Relaxed structures from a DFT study of interstitial O near the interface of orthorhombic HfO2(100) on amorphous SiO2

They can include metastable forms and reference structures, such as a clean host or a free molecule. Learned potentials proposed many of the starting structures, and made any amorphous part.

A periodic cell (Hf50O175Si37, charge -1, net moment 1 μB), relaxed in r2SCAN:
262
Lattice="11.2608 0 0 0.0512 11.2991 0 0 0 25.829" pbc="T T T"
O 9.641 7.988 0.025
O 11.164 10.229 0.036
O 6.706 1.076 0.126
O 2.876 6.025 0.183
O 4.934 7.64 0.229
O 9.271 1.894 0.278
O 0.337 6.772 0.345
O 7.233 8.85 0.28
O 4.864 4.15 0.413
O 2.447 10.928 0.402
Hf 9.071 4.117 0.947
Hf 2.404 1.846 0.958
Hf 1.09 4.961 0.968
Hf 3.546 9.309 1.121
Hf 11.25 8.588 1.204
Hf 5.876 2.791 1.346
Hf 4.62 5.872 1.306
Hf 6.806 10.699 1.263
Hf 10.421 0.616 1.442
Hf 8.195 7.386 1.418
O 8.756 10.703 1.748
O 4.225 1.594 1.788
O 10.862 3.677 1.834
O 6.559 6.184 1.873
O 1.85 8.42 1.9
O 7.67 3.317 2.407
O 2.012 3.395 2.425
O 5.322 10.048 2.408
O 0.949 1.089 2.462
O 8.861 5.584 2.568
O 9.895 7.901 2.568
O 6.465 1.013 2.709
O 3.207 5.562 2.665
O 4.15 7.874 2.654
O 10.993 10.194 2.677
O 5.287 3.992 3.022
O 0.717 6.094 2.952
O 7.482 8.617 3.007
O 3.019 10.661 3.027
O 9.762 1.614 3.113
Hf 4.603 0.511 3.616
Hf 0.259 2.838 3.615
Hf 7.033 5.093 3.644
Hf 2.416 7.293 3.626
Hf 9.242 9.654 3.729
Hf 7.916 1.801 4.018
Hf 3.413 4.052 4.017
Hf 10.262 6.275 4.024
Hf 5.634 8.55 3.977
Hf 1.26 10.833 3.991
O 3.46 1.951 4.446
O 10.282 4.206 4.509
O 5.789 6.481 4.471
O 1.239 8.741 4.5
O 8.048 11.042 4.521
O 0.493 1.285 5.038
O 7.256 3.547 5.044
O 5.03 10.306 5.021
O 2.726 5.797 5.115
O 9.519 8.07 5.06
O 1.652 3.536 5.192
O 8.425 5.796 5.196
O 3.916 8.038 5.243
O 6.129 1.283 5.273
O 10.667 10.331 5.251
O 9.108 1.999 5.749
O 4.637 4.233 5.713
O 0.154 6.497 5.729
O 6.905 8.771 5.692
O 2.43 11.031 5.729
Hf 2.269 1.797 6.276
Hf 9.06 4.061 6.284
Hf 4.541 6.315 6.278
Hf 0.071 8.596 6.275
Hf 6.806 10.843 6.278
Hf 10.317 0.619 6.626
Hf 5.82 2.854 6.639
Hf 8.083 7.387 6.604
Hf 3.606 9.621 6.622
Hf 1.349 5.106 6.656
O 4.1 1.699 7.137
O 6.389 6.182 7.097
O 1.903 8.461 7.121
O 10.883 3.935 7.152
O 8.637 10.74 7.155
O 0.834 1.129 7.64
O 9.872 7.917 7.647
O 5.376 10.166 7.632
O 7.601 3.401 7.695
O 3.138 5.618 7.677
O 8.745 5.646 7.815
O 4.24 7.908 7.843
O 11.027 10.165 7.811
O 6.473 1.117 7.891
O 1.978 3.365 7.862
O 0.755 6.209 8.349
O 7.496 8.477 8.337
O 9.71 1.688 8.374
O 5.234 3.91 8.398
O 3.034 10.74 8.368
Hf 4.679 0.634 8.913
Hf 0.176 2.856 8.933
Hf 6.913 5.177 8.896
Hf 2.481 7.375 8.9
Hf 9.23 9.664 8.864
Hf 10.175 6.355 9.207
Hf 1.211 10.817 9.234
Hf 7.87 1.903 9.293
Hf 3.401 4.027 9.315
Hf 5.666 8.618 9.264
O 5.64 6.522 9.663
O 1.212 8.737 9.667
O 10.235 4.304 9.791
O 8.03 11.095 9.828
O 3.458 1.956 9.862
O 0.522 1.239 10.215
O 2.722 5.786 10.241
O 9.537 8.108 10.229
O 5.066 10.393 10.207
O 10.639 10.342 10.343
O 7.237 3.669 10.38
O 8.354 5.922 10.383
O 6.074 1.42 10.537
O 1.537 3.539 10.483
O 3.837 8.136 10.532
O 9.102 2.139 10.932
O 11.272 6.489 11.028
O 6.849 8.823 10.951
O 4.599 4.236 11.056
O 2.289 10.882 11.147
Hf 4.426 6.354 11.443
Hf 0.083 8.617 11.423
Hf 8.981 4.213 11.466
Hf 6.575 10.884 11.539
Hf 2.231 1.731 11.57
Hf 10.183 0.583 11.759
Hf 8.193 7.529 11.831
Hf 1.207 5.12 11.943
O 8.521 10.742 12.014
Hf 5.894 3.008 12.112
O 6.355 6.317 12.153
O 1.758 8.29 12.331
Hf 3.307 9.483 12.278
O 10.765 3.864 12.522
O 0.586 1.473 12.718
O 3.722 1.175 12.827
O 2.943 5.925 12.792
O 2.249 3.405 12.936
O 8.781 5.788 12.943
O 9.874 8.138 12.895
O 10.946 10.293 12.941
O 5.157 10.35 13.048
O 6.281 1.173 13.072
O 7.481 3.8 13.166
O 4.613 7.717 13.169
O 9.548 1.666 13.436
Si 10.874 2.545 13.501
O 7.279 8.246 13.531
Si 6.089 7.194 13.563
Si 4.912 0.538 13.733
O 4.769 3.496 13.676
O 0.771 5.817 13.817
Si 10.329 9.245 14.013
Si 7.833 5.133 14.111
Si 3.248 3.545 14.23
O 2.734 9.892 14.175
Si 2.26 6.128 14.318
O 6.515 5.992 14.616
O 0.33 8.733 14.859
O 0.166 2.857 14.959
O 2.961 4.895 15.092
O 9.179 9.604 15.099
O 2.542 7.445 15.192
Si 1.913 8.941 15.174
O 2.936 2.375 15.337
O 4.856 0.722 15.355
O 8.748 4.977 15.441
O 0.482 0.361 15.999
Si 11.228 1.873 16.216
Si 4.142 1.89 16.279
O 9.541 7.362 16.423
O 9.638 1.741 16.538
O 5.094 3.199 16.514
Si 9.221 8.951 16.596
Si 9.438 5.77 16.688
O 1.841 9.534 16.707
O 10.828 5.02 17.064
Si 0.614 10.495 17.139
O 7.538 3.122 17.292
O 0.692 2.657 17.434
O 7.793 9.143 17.396
O 10.446 9.712 17.367
Si 6.071 3.601 17.728
O 3.69 1.451 17.794
Si 8.764 2.226 17.794
O 8.637 5.597 18.07
Si 11.116 3.839 18.153
O 6.106 5.171 18.162
O 0.873 0 18.516
O 8.149 0.946 18.559
O 9.754 3.13 18.722
Si 7.087 8.925 18.864
O 5.599 2.738 19.017
Si 7.36 5.83 18.989
O 5.471 9.063 19.15
Si 4.253 1.879 19.273
O 7.332 7.401 19.298
O 0.717 4.374 19.378
O 1.343 6.937 19.713
Si 8.447 0.131 19.913
O 7.791 9.983 19.867
Si 0.348 10.952 19.978
O 4.658 0.55 20.08
O 0.54 9.371 20.116
O 10.063 11.276 20.113
O 3.319 2.711 20.336
O 7.515 5.096 20.417
Si 1.212 5.477 20.401
O 3.101 8.809 20.428
Si 1.582 8.271 20.602
Si 4.715 8.826 20.587
O 2.672 5.137 20.971
O 1.031 0.491 21.128
O 7.938 0.997 21.156
O 5.125 4.376 21.177
O 5.185 7.463 21.331
Si 3.613 3.921 21.411
Si 4.699 0.22 21.669
Si 6.617 4.663 21.684
O 0.203 5.563 21.668
O 5.142 9.962 21.667
O 1.126 7.962 22.132
O 7.267 3.326 22.29
O 3.289 0.435 22.369
Si 7.243 1.725 22.382
O 5.735 1.158 22.478
Si 1.721 0.686 22.556
O 6.507 5.814 22.821
Si 0.473 6.646 22.845
Si 5.456 7.049 22.878
O 3.44 3.661 23.011
O 1.431 2.165 23.147
O 4.08 6.699 23.635
O 8.081 1.397 23.736
O 10.365 6.795 23.681
O 6.155 8.251 23.734
O 1.248 10.905 23.657
O 1.618 6.203 23.876
Si 2.559 2.865 24.125
Si 2.827 6.964 24.666
O 3.343 1.745 24.963
Si 7.904 1.917 25.236
O 2.649 8.492 25.158
Si 5.857 8.686 25.245
Si 1.15 11.075 25.245
Si 10.146 6.442 25.266
O 1.899 3.59 25.479
O 10.64 4.79 25.504
O 7.418 3.419 25.594
O 5.184 10.109 25.631
O 0.591 1.245 25.762
O 8.597 5.893 25.8

A periodic cell (Hf50O175Si37), relaxed in HSE06:
262
Lattice="11.2608 0 0 0.0512 11.2991 0 0 0 25.829" pbc="T T T"
O 9.637 7.973 0.01
O 11.174 10.217 0.026
O 6.716 1.077 0.138
O 2.865 6.024 0.149
O 4.928 7.653 0.218
O 9.275 1.91 0.302
O 0.333 6.763 0.321
O 7.23 8.849 0.273
O 4.865 4.151 0.416
O 2.448 10.931 0.406
Hf 2.396 1.833 0.949
Hf 9.075 4.113 0.946
Hf 1.086 4.96 0.955
Hf 3.543 9.309 1.115
Hf 11.251 8.57 1.182
Hf 5.873 2.791 1.342
Hf 4.609 5.88 1.277
Hf 6.805 10.691 1.258
Hf 10.425 0.6 1.424
Hf 8.188 7.376 1.398
O 8.756 10.699 1.744
O 4.221 1.6 1.788
O 10.865 3.699 1.841
O 6.543 6.186 1.874
O 1.846 8.426 1.905
O 0.94 1.081 2.444
O 7.664 3.317 2.407
O 2.007 3.382 2.432
O 5.321 10.046 2.408
O 9.886 7.895 2.547
O 3.202 5.555 2.642
O 8.846 5.585 2.567
O 4.146 7.868 2.644
O 6.461 1.01 2.706
O 10.991 10.181 2.663
O 0.715 6.109 2.938
O 5.286 3.986 3.024
O 7.479 8.621 2.99
O 3.022 10.666 3.015
O 9.765 1.615 3.098
Hf 4.601 0.505 3.599
Hf 0.254 2.825 3.6
Hf 7.023 5.083 3.63
Hf 2.409 7.282 3.605
Hf 9.236 9.644 3.7
Hf 7.919 1.796 3.999
Hf 3.412 4.042 3.997
Hf 10.256 6.265 4.003
Hf 5.632 8.541 3.958
Hf 1.261 10.816 3.966
O 3.48 1.95 4.455
O 10.294 4.21 4.506
O 5.796 6.483 4.476
O 1.249 8.736 4.502
O 8.063 11.043 4.515
O 0.507 1.264 5.004
O 7.266 3.538 5.033
O 9.523 8.057 5.039
O 5.039 10.298 5.01
O 2.732 5.785 5.1
O 1.662 3.519 5.199
O 8.428 5.787 5.192
O 3.92 8.031 5.237
O 10.671 10.315 5.232
O 6.138 1.276 5.276
O 9.124 2.003 5.73
O 4.644 4.232 5.704
O 0.166 6.496 5.71
O 6.914 8.774 5.673
O 2.454 11.027 5.704
Hf 0.061 8.578 6.246
Hf 2.283 1.772 6.252
Hf 9.058 4.049 6.264
Hf 4.543 6.299 6.254
Hf 6.816 10.835 6.253
Hf 10.315 0.603 6.578
Hf 5.819 2.845 6.63
Hf 1.339 5.092 6.632
Hf 8.072 7.375 6.576
Hf 3.626 9.617 6.593
O 10.886 3.938 7.142
O 6.383 6.185 7.099
O 1.899 8.509 7.126
O 8.632 10.761 7.147
O 4.096 1.715 7.18
O 0.824 1.1 7.566
O 9.851 7.901 7.619
O 5.381 10.177 7.625
O 7.595 3.395 7.668
O 3.127 5.615 7.669
O 8.724 5.64 7.814
O 4.249 7.916 7.833
O 10.984 10.146 7.788
O 6.489 1.119 7.899
O 1.964 3.347 7.892
O 0.752 6.222 8.323
O 7.49 8.505 8.312
O 9.74 1.708 8.36
O 5.221 3.92 8.386
O 3.058 10.753 8.359
Hf 9.181 9.665 8.846
Hf 4.72 0.602 8.913
Hf 0.166 2.841 8.91
Hf 6.902 5.158 8.874
Hf 2.48 7.383 8.851
Hf 1.208 10.748 9.123
Hf 10.158 6.364 9.157
Hf 7.915 1.865 9.278
Hf 3.384 4.021 9.296
Hf 5.671 8.638 9.262
O 1.188 8.701 9.646
O 5.688 6.556 9.679
O 10.278 4.314 9.769
O 8.229 11.169 9.919
O 3.559 1.942 10.011
O 0.635 1.19 10.074
O 2.697 5.804 10.221
O 9.534 8.102 10.216
O 5.13 10.391 10.215
O 7.262 3.627 10.32
O 10.656 10.311 10.329
O 8.364 5.897 10.389
O 6.151 1.37 10.513
O 3.855 8.144 10.506
O 1.595 3.507 10.573
O 6.963 8.871 10.934
O 9.186 2.164 11.006
O 4.61 4.315 10.966
O 11.238 6.512 10.994
O 2.243 10.789 11.091
Hf 9.001 4.209 11.446
Hf 4.441 6.374 11.413
Hf 0.092 8.601 11.416
Hf 2.152 1.52 11.478
Hf 9.94 0.386 11.643
Hf 6.69 10.867 11.633
Hf 1.23 5.236 11.807
Hf 8.176 7.477 11.822
Hf 5.76 2.916 11.898
O 6.332 6.309 12.185
O 1.785 8.186 12.277
Hf 3.31 9.444 12.291
O 10.815 3.961 12.451
O 8.414 11.062 12.546
O 0.266 1.459 12.602
O 7.495 3.464 12.806
O 2.997 5.789 12.782
O 3.43 0.957 12.938
O 9.847 8.082 12.879
O 10.911 10.23 12.905
O 6.027 1.204 13.022
O 8.663 5.674 13.019
O 5.137 10.309 13.054
O 1.905 3.253 13.205
O 4.583 7.709 13.15
Si 0.29 2.868 13.37
O 4.532 3.386 13.47
O 7.259 8.262 13.485
Si 6.07 7.219 13.568
Si 4.76 0.473 13.74
O 0.803 5.798 13.738
Si 10.284 9.197 14.003
O 7.598 3.65 14.21
O 2.688 9.823 14.157
Si 3.188 3.496 14.31
Si 2.276 6.099 14.277
Si 7.889 5.292 14.404
O 6.489 6.107 14.703
O 11.038 2.765 14.846
O 0.298 8.676 14.824
O 2.927 4.87 15.107
O 9.164 9.531 15.123
O 2.52 7.405 15.173
Si 1.866 8.893 15.167
O 4.793 0.684 15.362
O 2.917 2.365 15.436
O 8.826 5.383 15.68
O 0.53 0.413 15.943
Si 11.117 1.852 16.17
Si 4.168 1.862 16.323
O 5.126 3.18 16.498
O 9.577 1.606 16.584
Si 9.235 9.087 16.692
O 1.794 9.531 16.676
O 9.709 7.549 16.81
Si 9.568 5.967 16.977
Si 0.651 10.582 17.121
O 10.933 5.139 17.208
O 0.64 2.72 17.277
O 7.57 3.145 17.275
O 7.782 9.267 17.441
O 10.426 9.957 17.361
Si 6.103 3.628 17.71
O 3.743 1.439 17.835
Si 8.746 2.211 17.822
O 6.195 5.198 18.13
Si 11.147 3.839 18.163
O 8.761 5.628 18.314
O 0.951 0.07 18.495
O 8.085 0.999 18.642
O 9.785 3.111 18.686
Si 7.066 8.983 18.895
O 5.609 2.807 19.009
Si 7.374 5.866 19.059
O 5.45 9.103 19.174
Si 4.302 1.907 19.302
O 7.304 7.446 19.27
O 0.768 4.242 19.424
O 1.281 6.864 19.672
O 7.775 10.011 19.925
Si 0.379 10.942 19.925
Si 8.467 0.142 19.951
O 0.572 9.355 19.965
O 10.091 11.264 20.023
O 4.755 0.601 20.112
O 3.33 2.716 20.336
Si 1.205 5.419 20.4
O 3.075 8.7 20.398
O 7.459 5.154 20.493
Si 1.534 8.219 20.526
Si 4.678 8.802 20.589
O 2.68 5.144 20.962
O 1.03 0.416 21.135
O 8.053 0.998 21.23
O 5.111 4.35 21.233
O 5.209 7.462 21.332
Si 3.594 3.918 21.424
Si 4.715 0.225 21.687
Si 6.59 4.657 21.748
O 0.201 5.513 21.668
O 5.033 9.945 21.681
O 1.005 7.965 22.041
O 3.301 0.523 22.347
O 7.257 3.31 22.312
Si 7.283 1.71 22.415
Si 1.722 0.673 22.55
O 5.802 1.083 22.513
Si 0.431 6.646 22.806
O 6.466 5.802 22.886
Si 5.448 7.063 22.885
O 3.373 3.661 23.013
O 1.385 2.139 23.145
O 4.06 6.75 23.627
O 10.332 6.764 23.661
O 6.155 8.267 23.729
O 1.295 10.88 23.656
O 8.12 1.405 23.77
O 1.599 6.275 23.837
Si 2.509 2.848 24.118
Si 2.806 6.992 24.652
O 3.31 1.74 24.953
Si 10.137 6.429 25.249
O 2.633 8.507 25.176
Si 5.856 8.695 25.236
Si 1.162 11.062 25.236
Si 7.913 1.92 25.257
O 1.872 3.576 25.479
O 10.632 4.785 25.503
O 7.416 3.416 25.609
O 5.189 10.114 25.638
O 0.585 1.225 25.75
O 8.596 5.884 25.801

A periodic cell (Hf50O175Si37), relaxed in HSE06:
262
Lattice="11.2608 0 0 0.0512 11.2991 0 0 0 25.829" pbc="T T T"
O 9.649 7.975 0.011
O 11.177 10.221 0.032
O 6.723 1.081 0.142
O 2.875 6.02 0.151
O 4.938 7.652 0.217
O 9.283 1.914 0.298
O 0.344 6.767 0.319
O 7.241 8.85 0.268
O 4.875 4.153 0.417
O 2.454 10.928 0.394
Hf 2.404 1.837 0.947
Hf 9.084 4.118 0.949
Hf 1.095 4.964 0.958
Hf 3.552 9.306 1.102
Hf 11.26 8.574 1.186
Hf 5.884 2.796 1.347
Hf 4.621 5.881 1.28
Hf 6.814 10.691 1.257
Hf 10.431 0.607 1.427
Hf 8.199 7.381 1.401
O 8.765 10.707 1.746
O 4.229 1.606 1.783
O 10.874 3.704 1.843
O 6.556 6.191 1.875
O 1.858 8.43 1.9
O 0.95 1.089 2.443
O 7.675 3.324 2.411
O 2.018 3.39 2.432
O 5.326 10.052 2.401
O 3.213 5.563 2.646
O 8.858 5.593 2.571
O 4.157 7.876 2.643
O 9.895 7.903 2.55
O 6.468 1.016 2.712
O 11.002 10.189 2.665
O 0.727 6.119 2.938
O 5.298 3.998 3.025
O 7.488 8.634 2.987
O 3.029 10.677 3.012
O 9.776 1.623 3.1
Hf 4.605 0.51 3.595
Hf 0.267 2.835 3.603
Hf 7.037 5.093 3.635
Hf 2.422 7.291 3.607
Hf 9.247 9.654 3.703
Hf 7.928 1.806 4.004
Hf 3.427 4.053 4.002
Hf 10.271 6.275 4.009
Hf 5.643 8.552 3.957
Hf 1.271 10.829 3.969
O 3.497 1.962 4.455
O 10.309 4.222 4.508
O 5.812 6.497 4.477
O 1.263 8.748 4.502
O 8.077 11.054 4.518
O 0.521 1.277 5.005
O 7.28 3.552 5.038
O 9.538 8.07 5.042
O 5.055 10.312 5.009
O 2.748 5.798 5.103
O 1.68 3.53 5.204
O 8.443 5.8 5.196
O 3.935 8.045 5.239
O 10.684 10.328 5.234
O 6.16 1.29 5.292
O 9.138 2.019 5.729
O 4.661 4.246 5.708
O 0.185 6.508 5.714
O 6.929 8.789 5.673
O 2.471 11.042 5.703
Hf 0.08 8.592 6.248
Hf 2.301 1.787 6.255
Hf 9.078 4.062 6.269
Hf 4.558 6.314 6.26
Hf 6.83 10.847 6.257
Hf 10.328 0.622 6.582
Hf 5.837 2.862 6.638
Hf 1.365 5.105 6.642
Hf 8.087 7.391 6.578
Hf 3.644 9.634 6.596
O 10.91 3.95 7.139
O 6.399 6.203 7.103
O 1.919 8.529 7.131
O 4.115 1.732 7.178
O 8.643 10.782 7.153
O 0.839 1.119 7.563
O 9.866 7.925 7.621
O 5.398 10.196 7.63
O 7.612 3.417 7.678
O 3.149 5.636 7.674
O 8.748 5.659 7.814
O 4.271 7.934 7.835
O 10.997 10.165 7.787
O 6.499 1.144 7.927
O 1.991 3.368 7.908
O 0.776 6.243 8.323
O 7.504 8.524 8.316
O 9.749 1.732 8.357
O 5.244 3.936 8.399
O 3.079 10.771 8.358
Hf 9.193 9.693 8.848
Hf 4.728 0.63 8.923
Hf 0.189 2.85 8.906
Hf 6.923 5.184 8.881
Hf 2.504 7.393 8.853
Hf 1.226 10.76 9.121
Hf 10.182 6.397 9.15
Hf 7.917 1.904 9.298
Hf 3.427 4.006 9.337
Hf 5.684 8.665 9.27
O 1.198 8.707 9.642
O 5.711 6.58 9.696
O 10.325 4.346 9.758
O 8.25 11.203 9.937
O 3.542 1.938 9.991
O 0.654 1.204 10.067
O 2.732 5.802 10.232
O 9.552 8.129 10.217
O 5.154 10.43 10.222
O 7.303 3.689 10.342
O 10.671 10.329 10.323
O 8.394 5.937 10.379
O 3.87 8.162 10.502
O 6.184 1.447 10.589
O 1.619 3.515 10.6
O 6.981 8.904 10.936
O 9.229 2.196 10.976
O 4.68 4.3 11.01
O 11.255 6.522 10.997
O 2.239 10.792 11.078
Hf 9.066 4.235 11.415
Hf 4.448 6.379 11.415
Hf 0.109 8.616 11.411
Hf 2.158 1.53 11.482
Hf 9.933 0.399 11.629
Hf 6.691 10.917 11.651
Hf 1.246 5.246 11.818
Hf 8.184 7.504 11.805
Hf 5.917 3.013 12.075
O 6.333 6.316 12.214
O 1.801 8.199 12.275
Hf 3.311 9.474 12.298
O 10.841 3.98 12.457
O 0.257 1.459 12.584
O 8.413 11.109 12.563
O 3.017 5.789 12.804
O 7.897 3.135 12.889
O 9.852 8.077 12.876
O 10.908 10.232 12.89
O 3.385 0.892 12.957
O 8.632 5.651 12.987
O 5.998 1.232 13.067
O 4.579 7.749 13.131
O 5.156 10.322 13.062
O 1.877 3.24 13.234
Si 0.267 2.856 13.372
O 4.463 3.338 13.482
O 7.268 8.295 13.473
Si 6.061 7.28 13.562
O 0.81 5.813 13.744
Si 4.732 0.472 13.756
O 7.085 3.822 13.87
Si 10.289 9.201 13.993
O 2.699 9.816 14.175
Si 3.143 3.47 14.341
Si 7.778 5.303 14.324
Si 2.283 6.092 14.292
O 6.463 6.192 14.734
O 10.983 2.711 14.835
O 0.302 8.676 14.815
O 2.904 4.853 15.132
O 9.166 9.556 15.103
O 2.53 7.397 15.186
Si 1.87 8.882 15.173
O 4.753 0.665 15.381
O 2.859 2.336 15.462
O 8.736 5.175 15.588
O 0.445 0.347 15.943
Si 11.055 1.798 16.162
Si 4.113 1.831 16.341
O 5.067 3.155 16.502
O 9.513 1.569 16.58
O 9.58 7.444 16.613
Si 9.199 9.018 16.643
O 1.787 9.509 16.686
Si 9.473 5.866 16.854
O 10.854 5.075 17.121
Si 0.604 10.518 17.122
O 0.582 2.669 17.268
O 7.51 3.101 17.269
O 7.761 9.214 17.415
O 10.414 9.81 17.37
Si 6.049 3.599 17.708
Si 8.693 2.18 17.822
O 3.7 1.406 17.855
Si 11.091 3.814 18.125
O 6.132 5.172 18.114
O 8.687 5.591 18.217
O 0.891 0.036 18.482
O 8.045 0.971 18.655
O 9.732 3.095 18.671
Si 7.051 8.946 18.876
O 5.569 2.784 19.014
Si 7.333 5.832 19.019
O 5.439 9.082 19.165
Si 4.269 1.878 19.315
O 7.282 7.409 19.253
O 0.711 4.266 19.371
O 1.26 6.867 19.662
O 7.773 9.964 19.905
Si 0.352 10.933 19.932
Si 8.438 0.106 19.955
O 0.558 9.35 19.997
O 10.063 11.25 20.032
O 4.741 0.58 20.125
O 3.301 2.687 20.35
O 7.442 5.11 20.448
Si 1.174 5.414 20.372
O 3.07 8.688 20.389
Si 1.53 8.21 20.529
Si 4.672 8.787 20.585
O 2.649 5.119 20.921
O 1.01 0.429 21.124
O 8.007 0.938 21.243
O 5.084 4.351 21.216
O 5.203 7.447 21.327
Si 3.569 3.91 21.414
Si 4.698 0.202 21.7
Si 6.573 4.636 21.716
O 0.19 5.503 21.657
O 5.029 9.925 21.682
O 1.023 7.943 22.048
O 3.278 0.49 22.348
O 7.23 3.283 22.276
Si 7.256 1.686 22.418
Si 1.702 0.669 22.544
O 5.774 1.063 22.538
Si 0.439 6.625 22.805
O 6.475 5.784 22.853
Si 5.455 7.044 22.878
O 3.356 3.669 23.005
O 1.378 2.138 23.141
O 4.071 6.728 23.626
O 10.343 6.757 23.661
O 6.167 8.244 23.726
O 1.268 10.88 23.651
O 8.111 1.411 23.768
O 1.608 6.249 23.834
Si 2.502 2.848 24.114
Si 2.815 6.977 24.647
O 3.308 1.741 24.944
O 2.645 8.495 25.163
Si 5.868 8.689 25.23
Si 1.16 11.064 25.234
Si 7.918 1.925 25.258
Si 10.147 6.431 25.252
O 1.873 3.576 25.479
O 10.641 4.788 25.507
O 7.423 3.421 25.612
O 5.201 10.11 25.625
O 0.591 1.228 25.751
O 8.605 5.887 25.803
